Relaxed surfaces of Sc3Al2ZnGaO10 (Cm)

Miller indices refer to the conventional cell with roughly a = 5.6 Å, b = 9.7 Å, c = 20.1 Å, beta = 95.3°. A slab's termination, or an adsorbate's site, needn't be the most stable one. Unless it was free, the lattice is the bulk crystal's, which may come from another functional.

A (11-1) slab (18 Al, 9 Ga, 90 O, 27 Sc and 9 Zn atoms), relaxed in r2SCAN with the first 69 atoms held:
153
Lattice="5.6188 0 0 -1.8741 20.203 0 0 0 29.7515" pbc="T T F"
O 2.764 10.634 11.695
O 3.872 0.606 11.78
Ga 0.954 10.318 11.856
O 3.746 18.791 12.104
Al 1.882 19.002 12.075
O 4.756 6.429 12.344
Sc 2.819 7.283 12.349
O 1.005 8.443 12.253
O 1.785 17.185 12.379
Sc 3.756 16.359 12.483
O 2.811 4.781 12.746
O -0.052 15.197 12.696
Al 4.679 4.646 12.769
Zn -0.007 13.199 13.005
Sc 2.809 1.699 13.245
O 4.617 2.848 13.172
O 3.696 12.78 13.171
O 0.871 0.849 13.272
Zn 3.765 10.616 13.402
O 0.103 10.908 13.38
O 3.804 8.624 13.657
Al -0.945 19.261 13.665
O 0.932 19.373 13.656
Sc -0.017 7.541 13.935
O -0.904 17.456 14.049
Sc 0.903 16.376 14.149
O 1.932 6.728 14.189
O -0.005 5.041 14.343
O 2.83 15.425 14.259
Al 1.867 4.906 14.361
O 1.805 3.073 14.549
Ga 2.827 13.58 14.565
O 1.067 13.066 14.672
Sc -0.001 1.96 14.846
Ga 0.914 10.836 15.035
O 3.683 1.146 15.087
O 2.768 10.785 15.124
O 0.811 8.946 15.344
Al 1.868 19.525 15.281
O 3.745 19.634 15.259
Sc 2.818 8.219 15.453
O 1.92 17.69 15.487
O 4.549 6.971 15.681
Sc 3.756 16.64 15.774
O 0.02 15.725 15.939
O 2.81 4.924 16.005
Al 4.689 5.168 15.968
O 3.688 13.31 16.165
Zn 0.012 13.722 16.218
O 4.814 3.353 16.264
Sc 2.809 2.641 16.378
O -0.045 11.416 16.497
O 1.063 1.388 16.583
Ga 3.764 11.1 16.659
O 0.937 19.572 16.906
Al -0.927 19.784 16.877
O 1.947 7.21 17.147
O 3.814 9.225 17.055
Sc 0.01 8.064 17.152
O -1.024 17.966 17.182
Sc 0.947 17.141 17.285
O 0.002 5.562 17.549
O 2.758 15.979 17.499
Al 1.87 5.428 17.571
Zn 2.803 13.981 17.808
Sc -0.001 2.481 18.047
O 1.808 3.63 17.974
O 0.887 13.561 17.973
O 3.681 1.631 18.075
O 4.079 7.321 7.317
O 1.966 5.434 7.596
Sc -0.024 6.252 7.719
O -0.136 4.098 8.057
O 1.613 2.023 8.192
Al 1.606 3.81 8.164
O 0.67 11.861 8.294
Zn 2.527 12.037 8.535
O 1.809 20.188 8.565
Sc 0.031 0.741 8.653
Zn 0.907 9.799 8.661
O 2.863 10.181 8.681
Sc 2.871 6.899 8.751
O 0.932 7.851 8.766
O -1.741 18.813 8.963
O 2.162 16.724 9.094
Al 2.131 18.516 9.081
O 4.605 5.908 9.505
O 0.062 14.736 9.498
Sc 3.728 15.424 9.54
O 2.754 3.904 9.635
Al 4.6 4.082 9.585
Ga -0.042 12.896 9.639
O 3.673 13.076 9.578
O 4.729 2.208 9.738
Sc 2.801 1.475 9.863
Ga 3.673 9.834 10.257
O 1.06 0.404 10.377
O -0.127 10.091 10.359
O 0.973 18.592 10.524
Al -0.863 18.763 10.501
Sc 0.034 7.309 10.648
O 3.611 8.062 10.551
O -0.979 16.879 10.655
O 1.727 6.143 10.834
Sc 0.958 16.096 10.784
O -0.042 4.118 11.219
Al 1.847 4.377 11.196
O 2.751 14.991 11.204
O 0.794 12.509 11.287
Zn 2.718 12.989 11.438
Sc 0.008 1.836 11.625
O 1.968 2.582 11.565
Zn 1.007 11.378 18.17
O 2.978 11.686 18.281
O 0.026 0.006 18.448
Al 1.881 20.062 18.432
O 1.022 9.409 18.511
Sc 2.819 8.245 18.838
Sc 3.697 17.287 18.915
O 1.92 18.282 18.853
O 4.771 7.489 18.989
Al 4.628 5.642 19.14
O 2.781 5.88 19.112
O 0.012 16.269 19.081
O 4.54 3.817 19.301
Ga 0.013 14.494 19.307
O 3.935 13.823 19.548
Sc 2.813 2.716 19.765
O 0.864 2.004 19.916
O 2.858 0.34 20.018
Ga 3.784 11.432 19.975
Al 1.01 0.158 20.055
Sc 0.054 8.873 20.144
O 3.768 9.598 20.106
O -0.827 18.533 20.147
O 0.082 11.348 20.199
Al 1.638 5.876 20.577
O 1.636 7.657 20.607
O -0.116 5.597 20.692
Zn 2.877 14.809 20.779
O 2.805 16.653 20.821
O 1.005 14.169 20.888
Sc 0.862 17.555 20.869
Sc -0.035 3.476 21.022
O 1.949 4.21 21.087
Ga 1.231 12.403 21.062
Al 4.007 0.417 21.486
O 4.014 2.194 21.487
O 2.891 12.041 21.471
O 0.131 0.107 21.593
Sc 3.775 18.191 21.926
O 1.772 18.986 22.051
O -0.351 17.064 22.294
